Relaxed structures from a DFT study of interstitial H in amorphous In-Zn oxide (In:Zn = 1:5)

They can include metastable forms and reference structures, such as a clean host or a free molecule. Learned potentials proposed many of the starting structures, and made any amorphous part.

A periodic cell (In12O78Zn60), relaxed in r2SCAN:
150
Lattice="12.2385 0 0 0 12.2385 0 0 0 12.2385" pbc="T T T"
Zn 7.615 3.35 0
Zn 6.145 6.472 0.032
O 9.332 10.087 0.032
O 11.345 3.086 0.101
O 2.085 1.688 0.234
Zn 10.213 4.842 0.281
O 11.967 8.711 0.332
Zn 0.817 6.64 0.399
Zn 1.109 0.075 0.644
Zn 6.312 0.207 0.662
Zn 0.923 3.189 0.656
O 1.886 4.923 0.652
Zn 4.108 2.046 0.826
In 10.092 1.573 0.892
O 6.47 2.099 0.875
O 11.401 12.095 1.075
O 8.983 3.699 1.374
O 4.484 0.176 1.512
O 11.414 5.975 1.504
Zn 3.675 10.621 1.563
Zn 0.992 9.318 1.69
O 6.835 10.713 1.683
Zn 10.862 7.883 1.798
O 1.9 7.569 1.889
O 8.939 8.117 1.927
Zn 8.72 10.122 1.862
O 6.024 6.284 2.041
In 4.011 7.24 1.964
O 1.827 11.025 2.121
O 4.244 3.215 2.391
Zn 2.677 4.299 2.415
Zn 7.377 2.079 2.56
Zn 5.625 4.459 2.595
O 0.965 3.361 2.661
O 9.117 1.216 2.761
O 4.364 9.118 2.802
Zn 11.108 11.276 2.838
Zn 11.833 4.707 2.92
Zn 7.606 7.12 2.892
O 11.691 9.351 2.973
Zn 8.911 4.468 3.052
Zn 4.434 0.653 3.404
O 3.477 5.803 3.531
In 6.129 10.251 3.59
O 9.321 10.694 3.648
Zn 1.656 6.77 3.668
O 7.064 3.78 3.761
O 6.391 0.888 3.854
Zn 0.959 1.948 3.906
O 11.771 0.567 4.017
Zn 1.634 11.604 4.009
Zn 10.324 2.011 4.15
O 10.466 3.89 4.102
O 2.718 0.955 4.214
O 8.712 6.059 4.155
O 7.115 8.514 4.178
Zn 8.26 0.025 4.383
O 0.247 5.77 4.514
O 4.478 11.053 4.606
Zn 0.121 8.956 4.72
Zn 3.513 9.351 4.7
O 1.944 8.243 4.936
Zn 6.21 2.359 5.052
Zn 10.559 5.992 5.085
In 9.082 9.154 5.114
Zn 4.349 5.108 5.241
O 0.607 10.734 5.387
O 10.842 7.957 5.53
O 7.177 11.007 5.511
O 9.511 0.968 5.641
O 1.162 2.632 5.691
O 4.631 3.226 5.67
In 7.766 4.84 5.674
Zn 3.035 2.228 5.751
Zn 0.988 4.559 5.834
Zn 6.244 7.847 5.832
In 11.183 11.973 6.027
O 6.01 5.915 6.125
O 4.343 8.296 6.245
Zn 5.382 11.646 6.238
O 2.808 5.252 6.45
O 7.455 2.933 6.52
Zn 2.607 7.183 6.488
O 9.505 5.45 6.732
O 7.899 8.416 6.756
O 9.909 10.431 6.767
Zn 11.839 7.965 7.233
O 3.144 10.982 7.22
O 5.218 0.977 7.345
Zn 8.737 1.58 7.312
Zn 1.271 10.833 7.279
O 0.104 4.189 7.52
In 7.871 10.526 7.537
O 0.176 0.288 7.634
Zn 0.625 2.245 7.696
Zn 5.872 2.808 7.694
Zn 8.973 7.1 7.744
O 1.252 7.125 7.868
Zn 3.372 0.479 7.968
O 2.668 2.263 8.042
Zn 3.29 4.168 8.013
Zn 10.412 4.267 7.961
In 4.22 9.356 8.079
O 5.818 10.667 8.094
Zn 5.812 6.142 8.211
O 0.203 9.604 8.247
O 8.055 0.152 8.61
O 9.918 2.493 8.558
O 5.128 4.397 8.56
O 10.519 7.746 8.686
Zn 10.487 9.765 8.73
O 7.608 6.454 8.966
In 0.793 5.446 9.091
O 5.2 7.792 9.181
In 5.903 0.219 9.366
O 8.392 9.626 9.402
Zn 1.15 8.478 9.515
O 6.55 2.222 9.592
Zn 12.214 0.069 9.691
Zn 7.078 8.25 9.713
O 2.903 9.238 9.714
O 0.425 1.982 9.817
O 2.43 4.443 9.8
O 11.106 4.972 9.751
O 3.735 0.311 9.95
Zn 8.489 2.102 9.915
O 10.738 11.139 10.093
Zn 11.053 3.063 10.339
In 2.487 2.152 10.355
Zn 5.554 3.694 10.371
Zn 8.304 5.384 10.356
Zn 10.92 6.883 10.394
O 0.671 6.969 10.66
In 8.696 11.354 10.67
Zn 2.925 10.939 10.799
O 9.041 3.723 10.909
Zn 4.035 8.146 10.872
O 1.066 11.347 11.157
O 6.565 11.511 11.173
O 4.064 3.146 11.429
O 6.643 4.879 11.438
O 8.937 1.009 11.521
Zn 3.242 4.981 11.522
O 9.46 6.512 11.574
O 6.844 8.196 11.709
Zn 11.385 10.432 11.861
O 4.136 6.675 12.107
O 4.099 9.821 12.067
Zn 8.791 8.201 12.163
Zn 6.051 9.889 12.203

A periodic cell (HIn12O78Zn60, charge +1), relaxed in r2SCAN:
151
Lattice="12.2385 0 0 0 12.2385 0 0 0 12.2385" pbc="T T T"
Zn 7.584 3.463 0.068
Zn 6.073 6.557 0.124
O 9.346 10.115 0.068
O 2.077 1.693 0.23
Zn 10.334 4.931 0.383
O 12.003 8.69 0.402
Zn 0.815 6.664 0.451
Zn 1.156 0.051 0.697
Zn 6.326 0.212 0.659
Zn 4.104 2.028 0.736
Zn 0.885 3.173 0.657
O 1.87 4.899 0.706
In 10.12 1.561 0.896
O 6.514 2.107 0.858
O 11.436 12.104 1.097
O 9.03 3.788 1.298
O 4.497 0.21 1.48
O 11.455 5.992 1.61
Zn 3.715 10.635 1.562
O 6.821 10.736 1.711
Zn 1.023 9.336 1.763
Zn 10.874 7.911 1.878
Zn 8.71 10.155 1.901
In 3.97 7.205 2.016
O 1.879 7.549 1.965
O 8.943 8.134 1.974
O 5.99 6.27 2.104
O 1.899 11.018 2.182
O 4.253 3.102 2.425
Zn 2.647 4.2 2.454
Zn 7.366 2.058 2.57
O 9.113 1.252 2.733
O 0.931 3.258 2.671
Zn 5.579 4.447 2.678
O 4.369 9.088 2.807
Zn 7.567 7.165 2.93
Zn 11.181 11.296 2.881
Zn 8.867 4.487 3.023
Zn 11.85 4.639 2.988
O 11.697 9.369 3.021
Zn 4.441 1.129 3.228
O 3.475 5.703 3.54
In 6.047 10.355 3.621
Zn 1.625 6.69 3.709
O 9.332 10.72 3.673
O 6.356 0.874 3.836
O 7.069 3.749 3.761
Zn 0.98 1.816 3.938
O 11.69 0.607 4.043
O 10.395 3.906 4.104
O 2.811 1.039 4.231
Zn 10.291 2.025 4.171
O 8.675 6.07 4.169
O 7.076 8.592 4.173
Zn 2.171 11.466 4.164
Zn 8.259 0.012 4.414
O 0.236 5.697 4.574
Zn 3.559 9.138 4.701
O 4.291 10.95 4.668
Zn 0.173 8.987 4.751
O 1.935 8.137 4.992
Zn 6.278 2.285 5.122
Zn 10.536 5.973 5.083
In 9.111 9.131 5.08
Zn 4.363 5.09 5.285
O 0.747 10.767 5.333
O 10.867 7.938 5.513
O 7.073 11.066 5.522
O 9.498 0.956 5.659
O 1.165 2.593 5.712
O 4.696 3.212 5.675
In 7.762 4.821 5.678
Zn 3.064 2.262 5.813
Zn 6.261 7.855 5.818
Zn 0.977 4.51 5.9
In 11.22 11.952 5.977
O 6.019 5.92 6.124
O 4.342 8.213 6.32
Zn 5.251 11.61 6.256
O 2.808 5.198 6.478
O 7.483 2.925 6.57
Zn 2.587 7.121 6.566
O 7.921 8.431 6.724
O 9.917 10.43 6.732
O 9.502 5.421 6.753
Zn 11.836 7.901 7.224
Zn 8.775 1.557 7.333
Zn 1.279 10.777 7.254
O 3.152 10.983 7.284
O 5.226 0.957 7.359
In 7.866 10.545 7.497
O 0.181 0.221 7.62
O 0.091 4.123 7.596
Zn 0.672 2.161 7.668
Zn 5.849 2.808 7.704
Zn 8.954 7.093 7.721
O 1.216 7.042 7.925
Zn 3.381 0.478 8.011
O 2.716 2.271 8.034
Zn 10.389 4.211 7.956
Zn 3.281 4.19 8.08
In 4.198 9.341 8.116
O 5.825 10.628 8.131
Zn 5.767 6.185 8.191
O 0.198 9.548 8.221
O 8.068 0.156 8.619
O 9.982 2.436 8.63
O 5.133 4.422 8.575
O 10.512 7.683 8.684
Zn 10.475 9.726 8.698
O 7.548 6.558 8.933
In 0.728 5.384 9.165
O 5.161 7.8 9.239
In 5.917 0.191 9.371
O 8.413 9.65 9.373
Zn 1.119 8.424 9.527
O 6.514 2.212 9.605
Zn 7.025 8.358 9.687
O 2.853 9.217 9.742
Zn 0.059 12.142 9.665
O 0.562 1.805 9.77
Zn 8.444 2.067 9.875
O 2.391 4.411 9.852
O 11.023 4.809 9.868
O 3.76 0.297 9.987
O 10.778 11.055 10.105
Zn 11.26 2.8 10.252
In 2.549 2.129 10.364
Zn 5.569 3.716 10.368
H 9.671 4.191 10.427
Zn 10.862 6.838 10.385
Zn 8.027 5.686 10.509
O 8.751 3.887 10.655
O 0.593 6.916 10.691
In 8.751 11.363 10.665
Zn 2.939 10.92 10.823
Zn 4.002 8.153 10.908
O 1.087 11.29 11.219
O 6.63 11.519 11.183
O 9.055 1.067 11.444
O 4.079 3.176 11.429
O 6.526 4.925 11.548
Zn 3.213 4.984 11.562
O 9.45 6.501 11.63
O 6.88 8.197 11.712
Zn 11.419 10.403 11.903
O 4.145 9.832 12.067
O 11.31 3.096 12.23
O 4.078 6.687 12.151
Zn 8.815 8.231 12.218
Zn 6.093 9.9 12.218

A periodic cell (HIn12O78Zn60, charge +1), relaxed in HSE06:
151
Lattice="12.2385 0 0 0 12.2385 0 0 0 12.2385" pbc="T T T"
Zn 7.59 3.473 0.073
Zn 6.058 6.542 0.12
O 9.323 10.116 0.069
O 2.063 1.694 0.214
Zn 10.326 4.936 0.384
O 11.993 8.693 0.397
Zn 0.814 6.657 0.458
Zn 1.157 0.038 0.68
Zn 6.313 0.216 0.655
Zn 4.074 2.027 0.731
Zn 0.877 3.172 0.666
O 1.87 4.891 0.707
In 10.127 1.54 0.873
O 6.537 2.104 0.862
O 11.438 12.098 1.095
O 9.02 3.82 1.299
O 4.491 0.215 1.477
O 11.455 5.987 1.611
Zn 3.724 10.629 1.567
O 6.801 10.729 1.728
Zn 1.016 9.323 1.761
Zn 10.87 7.912 1.87
Zn 8.689 10.139 1.907
In 3.965 7.195 2.014
O 1.884 7.543 1.968
O 8.936 8.126 1.966
O 5.983 6.269 2.099
O 1.905 11.007 2.171
O 4.257 3.102 2.41
Zn 2.652 4.198 2.453
Zn 7.384 2.051 2.571
O 9.139 1.262 2.702
O 0.936 3.261 2.675
Zn 5.591 4.438 2.663
O 4.371 9.063 2.81
Zn 7.567 7.162 2.94
Zn 11.181 11.303 2.886
Zn 8.877 4.471 3.04
Zn 11.853 4.639 3.001
O 11.694 9.372 3.014
Zn 4.452 1.131 3.223
O 3.476 5.705 3.538
In 6.041 10.325 3.627
Zn 1.635 6.693 3.72
O 9.324 10.714 3.676
O 6.372 0.887 3.849
O 7.073 3.754 3.759
Zn 0.989 1.827 3.951
O 11.7 0.608 4.055
O 10.402 3.897 4.109
Zn 2.163 11.471 4.147
O 2.819 1.035 4.232
Zn 10.289 2.013 4.161
O 8.67 6.062 4.176
O 7.084 8.589 4.182
Zn 8.25 0.001 4.428
O 0.231 5.705 4.58
Zn 0.163 8.997 4.744
Zn 3.567 9.119 4.707
O 4.297 10.933 4.657
O 1.926 8.144 4.998
Zn 6.284 2.317 5.112
Zn 10.529 5.989 5.088
In 9.106 9.154 5.1
Zn 4.362 5.097 5.304
O 0.738 10.774 5.326
O 10.855 7.96 5.519
O 7.067 11.047 5.522
O 9.498 0.95 5.653
O 1.178 2.607 5.715
O 4.692 3.218 5.667
In 7.766 4.832 5.683
Zn 3.071 2.256 5.813
Zn 6.269 7.857 5.83
Zn 0.979 4.52 5.911
In 11.219 11.958 5.979
O 6.033 5.923 6.129
O 4.342 8.215 6.334
Zn 5.251 11.605 6.25
O 2.81 5.21 6.49
O 7.486 2.945 6.565
Zn 2.573 7.128 6.573
O 7.925 8.448 6.73
O 9.907 10.452 6.729
O 9.497 5.428 6.757
Zn 11.823 7.908 7.238
Zn 1.276 10.78 7.239
Zn 8.778 1.565 7.323
O 3.152 10.976 7.293
O 5.231 0.953 7.356
In 7.858 10.554 7.503
O 0.174 0.222 7.611
O 0.097 4.129 7.606
Zn 0.685 2.162 7.667
Zn 5.86 2.803 7.705
Zn 8.951 7.101 7.727
O 1.2 7.036 7.928
Zn 3.404 0.467 8.03
O 2.722 2.26 8.035
Zn 10.398 4.216 7.956
Zn 3.28 4.181 8.084
In 4.207 9.347 8.118
O 5.822 10.634 8.137
Zn 5.773 6.176 8.205
O 0.2 9.552 8.218
O 8.062 0.158 8.608
O 9.974 2.445 8.624
O 5.131 4.415 8.574
O 10.502 7.699 8.693
Zn 10.475 9.741 8.695
O 7.551 6.559 8.939
In 0.728 5.387 9.169
O 5.161 7.806 9.23
In 5.929 0.193 9.368
O 8.4 9.666 9.368
Zn 1.129 8.424 9.518
O 6.52 2.203 9.602
Zn 7.026 8.355 9.685
O 2.865 9.211 9.732
Zn 0.054 12.14 9.664
O 0.565 1.805 9.768
O 2.379 4.41 9.845
Zn 8.451 2.06 9.877
O 11.034 4.812 9.868
O 3.773 0.302 9.995
O 10.768 11.056 10.112
Zn 11.268 2.81 10.249
In 2.543 2.122 10.358
Zn 5.567 3.7 10.365
H 9.675 4.187 10.419
Zn 10.874 6.845 10.385
Zn 8.038 5.68 10.511
O 8.764 3.883 10.654
O 0.6 6.914 10.689
In 8.746 11.355 10.667
Zn 2.945 10.914 10.814
Zn 4.017 8.158 10.908
O 1.094 11.289 11.205
O 6.631 11.524 11.18
O 9.063 1.052 11.435
O 4.066 3.167 11.413
O 6.529 4.921 11.532
Zn 3.199 4.976 11.558
O 9.457 6.511 11.62
O 6.863 8.19 11.706
Zn 11.401 10.407 11.91
O 4.149 9.834 12.067
O 11.302 3.079 12.235
O 4.069 6.687 12.155
Zn 8.793 8.227 12.22
Zn 6.097 9.903 12.218

A periodic cell (HIn12O78Zn60, charge +1), relaxed in r2SCAN:
151
Lattice="12.2385 0 0 0 12.2385 0 0 0 12.2385" pbc="T T T"
O 9.293 10.142 0.038
Zn 7.607 3.6 0.143
Zn 6.166 6.452 0.067
O 1.992 1.705 0.241
O 11.228 3.203 0.311
Zn 10.148 5.075 0.42
Zn 0.844 6.651 0.422
O 11.993 8.738 0.373
Zn 6.306 0.216 0.682
Zn 3.969 2.004 0.719
Zn 0.872 3.224 0.729
O 1.913 4.899 0.713
Zn 1.185 12.236 0.671
O 6.798 2.038 0.805
In 10.264 1.463 0.915
O 11.464 12.007 1.086
O 8.477 4.8 1.367
O 4.488 0.248 1.467
O 11.482 6.029 1.57
Zn 3.73 10.639 1.557
Zn 1.031 9.33 1.736
O 6.792 10.739 1.711
Zn 10.89 7.922 1.845
O 1.901 7.556 1.929
Zn 8.683 10.162 1.89
In 3.997 7.198 1.967
O 8.969 8.17 1.972
O 5.979 6.294 2.062
O 1.909 11.016 2.156
O 4.348 3.106 2.366
Zn 2.727 4.205 2.464
O 9.189 1.447 2.643
Zn 7.379 2.098 2.602
Zn 5.679 4.468 2.627
O 1.003 3.309 2.734
O 4.367 9.085 2.78
Zn 11.872 4.679 2.94
Zn 7.629 7.084 2.864
Zn 11.186 11.264 2.914
O 11.711 9.371 3.012
Zn 8.909 4.494 3.115
Zn 4.48 1.158 3.228
O 3.49 5.722 3.538
In 6.036 10.299 3.62
Zn 1.642 6.694 3.677
O 9.296 10.756 3.666
O 6.408 0.888 3.841
O 7.076 3.752 3.814
Zn 0.967 1.818 3.933
O 11.674 0.608 4.027
O 10.439 3.91 4.076
O 7.093 8.549 4.125
Zn 2.201 11.479 4.143
O 2.817 1.063 4.18
Zn 10.294 2.034 4.195
O 8.69 6.142 4.268
Zn 8.194 12.213 4.505
O 0.244 5.716 4.551
O 4.259 10.964 4.62
Zn 0.201 9.015 4.741
Zn 3.558 9.133 4.663
O 1.94 8.144 4.965
In 9.115 9.079 5.027
Zn 6.271 2.321 5.118
Zn 10.566 6.014 5.099
Zn 4.366 5.075 5.275
O 0.757 10.809 5.325
O 10.905 7.98 5.502
O 6.986 11.022 5.527
O 9.468 0.955 5.646
O 1.134 2.552 5.728
O 4.651 3.184 5.657
In 7.79 4.845 5.734
Zn 3.022 2.256 5.786
Zn 0.968 4.486 5.847
Zn 6.279 7.803 5.771
In 11.215 11.967 5.983
O 6.009 5.89 6.143
O 4.362 8.217 6.268
Zn 5.164 11.595 6.265
O 2.794 5.179 6.457
Zn 2.621 7.107 6.518
O 7.462 2.927 6.58
O 7.931 8.399 6.687
O 9.899 10.444 6.702
O 9.547 5.449 6.754
Zn 11.89 7.953 7.203
Zn 1.314 10.835 7.236
Zn 8.734 1.531 7.347
O 3.191 10.998 7.271
O 5.176 0.96 7.368
In 7.82 10.471 7.467
O 0.166 0.268 7.646
O 0.102 4.163 7.557
Zn 0.566 2.226 7.73
Zn 5.83 2.789 7.691
Zn 8.995 7.117 7.737
O 1.275 7.112 7.897
Zn 3.339 0.496 8.049
Zn 10.41 4.257 7.983
O 2.598 2.257 8.12
Zn 3.246 4.159 8.059
In 4.231 9.296 8.089
O 5.804 10.625 8.138
Zn 5.819 6.097 8.224
O 0.246 9.615 8.216
O 8.044 0.071 8.605
O 9.865 2.508 8.581
O 5.091 4.364 8.558
O 10.562 7.772 8.637
Zn 10.517 9.792 8.624
O 7.639 6.409 8.93
In 0.768 5.452 9.111
O 5.199 7.737 9.2
O 8.389 9.524 9.314
In 5.89 0.189 9.356
Zn 1.169 8.484 9.511
O 6.53 2.189 9.607
Zn 0.053 -0.001 9.663
Zn 7.074 8.17 9.728
O 2.923 9.225 9.727
O 2.384 4.435 9.844
O 11.073 5.007 9.77
O 0.306 1.974 9.912
Zn 8.414 2.268 9.878
O 3.734 0.335 10.008
O 10.728 11.124 10.075
In 2.402 2.178 10.367
Zn 5.531 3.669 10.369
Zn 8.358 5.399 10.37
Zn 10.953 6.964 10.364
Zn 11.029 3.168 10.467
In 8.626 11.199 10.559
H 10.192 0.684 10.742
O 0.688 6.982 10.682
Zn 2.955 10.929 10.793
Zn 4.054 8.134 10.888
O 9.05 3.709 11.021
O 1.085 11.333 11.145
O 6.616 11.538 11.187
O 9.401 0.95 11.252
O 6.608 4.93 11.315
O 4.033 3.144 11.422
Zn 3.229 4.995 11.539
O 9.489 6.619 11.506
O 6.849 8.195 11.723
Zn 11.374 10.399 11.854
O 4.135 6.664 12.115
O 4.132 9.841 12.06
Zn 8.783 8.227 12.216
Zn 6.073 9.89 12.225

A periodic cell (HIn12O78Zn60, charge +1), relaxed in HSE06:
151
Lattice="12.2385 0 0 0 12.2385 0 0 0 12.2385" pbc="T T T"
O 9.274 10.144 0.037
Zn 7.618 3.59 0.136
Zn 6.152 6.447 0.065
O 1.99 1.707 0.223
O 11.234 3.191 0.297
Zn 10.149 5.076 0.426
Zn 0.844 6.643 0.429
O 11.982 8.747 0.366
Zn 6.296 0.216 0.678
Zn 3.958 2.01 0.709
Zn 0.874 3.222 0.732
O 1.916 4.895 0.713
Zn 1.187 12.233 0.655
O 6.799 2.035 0.81
In 10.274 1.467 0.898
O 11.465 12.02 1.087
O 8.492 4.769 1.369
O 4.483 0.25 1.461
O 11.484 6.026 1.576
Zn 3.738 10.632 1.56
Zn 1.026 9.322 1.73
O 6.775 10.732 1.728
Zn 10.889 7.925 1.838
O 1.907 7.554 1.929
Zn 8.664 10.145 1.897
In 3.993 7.188 1.966
O 8.963 8.162 1.961
O 5.974 6.293 2.059
O 1.914 11.009 2.145
O 4.348 3.108 2.353
Zn 2.73 4.207 2.462
O 9.208 1.46 2.615
Zn 7.39 2.08 2.602
Zn 5.691 4.46 2.614
O 1.007 3.309 2.733
O 4.372 9.062 2.784
Zn 7.627 7.089 2.877
Zn 11.188 11.274 2.916
Zn 11.874 4.676 2.956
O 11.711 9.377 3.005
Zn 8.906 4.487 3.123
Zn 4.482 1.162 3.214
O 3.492 5.725 3.535
In 6.03 10.277 3.626
Zn 1.65 6.7 3.685
O 9.293 10.749 3.669
O 7.079 3.751 3.808
O 6.413 0.894 3.853
Zn 0.977 1.829 3.947
O 11.683 0.611 4.04
O 10.44 3.903 4.076
O 7.104 8.555 4.137
Zn 2.198 11.479 4.129
O 2.825 1.057 4.184
Zn 10.289 2.025 4.184
O 8.68 6.127 4.27
Zn 8.187 12.2 4.521
O 0.238 5.725 4.555
O 4.262 10.944 4.612
Zn 0.192 9.022 4.734
Zn 3.568 9.11 4.669
O 1.932 8.149 4.971
Zn 6.274 2.345 5.109
Zn 10.555 6.028 5.099
In 9.111 9.109 5.053
Zn 4.367 5.085 5.293
O 0.748 10.814 5.319
O 10.89 8 5.506
O 6.982 11.006 5.53
O 9.47 0.948 5.641
O 1.151 2.57 5.731
O 4.652 3.193 5.652
In 7.791 4.851 5.736
Zn 3.033 2.251 5.784
Zn 6.288 7.809 5.786
Zn 0.973 4.501 5.859
In 11.217 11.974 5.983
O 6.025 5.896 6.146
O 4.361 8.22 6.287
Zn 5.161 11.588 6.262
O 2.799 5.194 6.468
Zn 2.602 7.117 6.529
O 7.464 2.943 6.572
O 7.935 8.418 6.695
O 9.891 10.468 6.703
O 9.537 5.455 6.754
Zn 11.87 7.96 7.219
Zn 1.31 10.834 7.222
Zn 8.738 1.54 7.334
O 3.189 10.992 7.279
O 5.18 0.955 7.361
In 7.814 10.482 7.476
O 0.162 0.268 7.633
O 0.11 4.169 7.564
Zn 0.586 2.229 7.728
Zn 5.838 2.785 7.689
Zn 8.991 7.122 7.744
O 1.252 7.104 7.902
Zn 10.418 4.26 7.975
Zn 3.361 0.488 8.066
O 2.611 2.25 8.123
Zn 3.248 4.158 8.066
In 4.237 9.305 8.094
O 5.803 10.631 8.144
Zn 5.827 6.093 8.237
O 0.243 9.619 8.217
O 8.041 0.073 8.606
O 9.863 2.512 8.566
O 5.094 4.36 8.556
O 10.547 7.793 8.65
Zn 10.517 9.812 8.626
O 7.642 6.411 8.94
In 0.763 5.452 9.117
O 5.199 7.745 9.194
O 8.377 9.541 9.312
In 5.897 0.19 9.353
Zn 1.175 8.478 9.505
O 6.537 2.178 9.598
Zn 0.052 0.004 9.659
Zn 7.073 8.17 9.725
O 2.929 9.22 9.718
O 2.373 4.439 9.838
O 11.077 5.007 9.764
O 0.321 1.974 9.903
Zn 8.426 2.245 9.874
O 3.749 0.335 10.013
O 10.715 11.143 10.084
In 2.404 2.18 10.358
Zn 5.539 3.656 10.362
Zn 8.353 5.4 10.391
Zn 10.953 6.96 10.36
Zn 11.026 3.164 10.454
In 8.615 11.193 10.564
O 0.686 6.978 10.682
H 10.186 0.624 10.754
Zn 2.959 10.924 10.784
Zn 4.066 8.139 10.888
O 9.046 3.694 11.007
O 1.092 11.336 11.134
O 6.617 11.541 11.183
O 9.411 0.937 11.256
O 6.603 4.921 11.321
O 4.026 3.141 11.401
Zn 3.22 4.989 11.536
O 9.493 6.618 11.508
O 6.839 8.192 11.717
Zn 11.356 10.412 11.864
O 4.127 6.666 12.12
O 4.137 9.843 12.058
Zn 8.769 8.222 12.215
Zn 6.077 9.892 12.226

A periodic cell (HIn12O78Zn60, charge +1), relaxed in r2SCAN:
151
Lattice="12.2385 0 0 0 12.2385 0 0 0 12.2385" pbc="T T T"
Zn 7.597 3.385 0.027
Zn 6.168 6.491 0.035
Zn 6.007 9.872 0.005
O 11.331 3.055 0.135
O 2.091 1.657 0.233
Zn 10.217 4.824 0.327
Zn 0.808 6.619 0.452
O 12.053 8.643 0.455
Zn 6.343 0.204 0.677
Zn 4.156 2.028 0.718
Zn 0.915 3.15 0.691
O 1.895 4.881 0.704
Zn 1.163 0.062 0.759
In 10.087 1.541 0.927
O 6.469 2.101 0.869
O 11.442 12.079 1.159
O 8.96 3.701 1.405
O 4.5 0.19 1.486
O 11.413 5.934 1.564
Zn 3.705 10.638 1.597
O 6.863 10.719 1.683
Zn 1.069 9.269 1.846
Zn 10.89 7.84 1.895
O 8.963 8.144 1.943
Zn 8.744 10.133 1.861
O 6.041 6.266 2.046
In 4.033 7.2 1.976
O 1.933 7.505 1.956
O 1.881 11.003 2.211
O 4.271 3.102 2.419
Zn 2.677 4.204 2.457
Zn 7.397 2.115 2.558
O 0.969 3.269 2.704
Zn 5.588 4.465 2.667
O 9.102 1.212 2.778
O 4.407 9.084 2.793
Zn 7.58 7.179 2.911
Zn 11.845 4.629 2.956
O 11.702 9.333 3.047
Zn 11.193 11.272 2.96
Zn 8.89 4.537 3.052
Zn 4.444 1.136 3.219
O 3.547 5.705 3.529
In 6.075 10.373 3.613
Zn 1.684 6.666 3.706
O 9.331 10.694 3.657
O 6.359 0.892 3.81
O 7.057 3.785 3.786
Zn 0.988 1.815 3.949
O 11.694 0.614 4.066
O 10.413 3.917 4.132
O 2.818 1.028 4.23
Zn 10.283 2.038 4.189
O 8.696 6.112 4.176
O 7.092 8.596 4.174
Zn 2.179 11.458 4.22
Zn 8.274 0.018 4.395
O 0.256 5.705 4.535
Zn 3.591 9.125 4.681
O 4.296 10.946 4.657
Zn 0.185 8.971 4.782
O 1.958 8.141 4.968
Zn 6.261 2.31 5.082
Zn 10.57 5.964 5.103
In 9.124 9.119 5.083
Zn 4.385 5.094 5.299
O 0.732 10.763 5.375
O 7.063 11.088 5.51
O 10.882 7.939 5.553
O 9.496 0.959 5.674
O 1.173 2.575 5.727
O 4.68 3.208 5.692
In 7.77 4.833 5.677
Zn 3.06 2.251 5.814
Zn 0.985 4.498 5.85
Zn 6.272 7.853 5.819
In 11.235 11.995 6.012
O 6.034 5.926 6.146
O 4.357 8.22 6.312
Zn 5.229 11.627 6.251
O 2.805 5.209 6.463
O 7.444 2.934 6.551
Zn 2.605 7.131 6.551
O 9.505 5.421 6.747
O 7.927 8.434 6.742
O 9.902 10.455 6.714
Zn 8.7 1.586 7.317
Zn 11.845 7.921 7.266
Zn 1.254 10.775 7.308
O 3.129 10.971 7.287
O 5.156 0.959 7.376
O 0.088 4.167 7.537
In 7.829 10.544 7.488
O 0.216 0.271 7.657
Zn 0.627 2.234 7.715
Zn 5.826 2.797 7.691
Zn 8.963 7.074 7.729
O 1.248 7.111 7.921
Zn 3.31 0.475 8.025
Zn 10.392 4.208 7.971
O 2.669 2.281 8.091
Zn 3.284 4.192 8.061
In 4.208 9.332 8.114
O 5.803 10.646 8.117
Zn 5.822 6.157 8.23
O 0.156 9.6 8.326
O 8.031 0.143 8.603
O 9.911 2.426 8.596
O 5.131 4.411 8.565
Zn 10.416 9.733 8.614
O 10.499 7.726 8.695
O 7.619 6.465 8.988
H 10.145 12.169 9.008
In 0.755 5.417 9.12
O 5.208 7.799 9.232
In 5.859 0.2 9.368
O 8.42 9.639 9.384
O 6.515 2.196 9.604
Zn 1.119 8.444 9.57
O 10.538 11.523 9.623
Zn 0.129 0.059 9.726
Zn 7.096 8.257 9.732
O 2.866 9.225 9.745
O 0.425 1.988 9.848
O 2.415 4.463 9.833
O 11.064 4.94 9.757
O 3.661 0.287 10.005
Zn 8.447 2.068 9.953
In 2.48 2.192 10.366
Zn 11.023 3.036 10.37
Zn 5.57 3.713 10.363
Zn 8.322 5.363 10.358
Zn 10.892 6.85 10.398
O 0.632 6.932 10.701
In 8.619 11.297 10.722
Zn 2.864 10.911 10.834
O 9.021 3.683 10.924
Zn 4.015 8.14 10.894
O 0.921 11.265 11.222
O 6.527 11.484 11.18
O 4.067 3.178 11.415
O 6.647 4.898 11.433
O 8.943 0.942 11.55
Zn 3.226 5.002 11.55
O 9.463 6.477 11.609
O 6.892 8.225 11.737
O 4.151 6.67 12.12
O 4.062 9.816 12.091
Zn 8.832 8.178 12.196
O 9.491 10.082 12.229
Zn 11.49 10.409 12.163
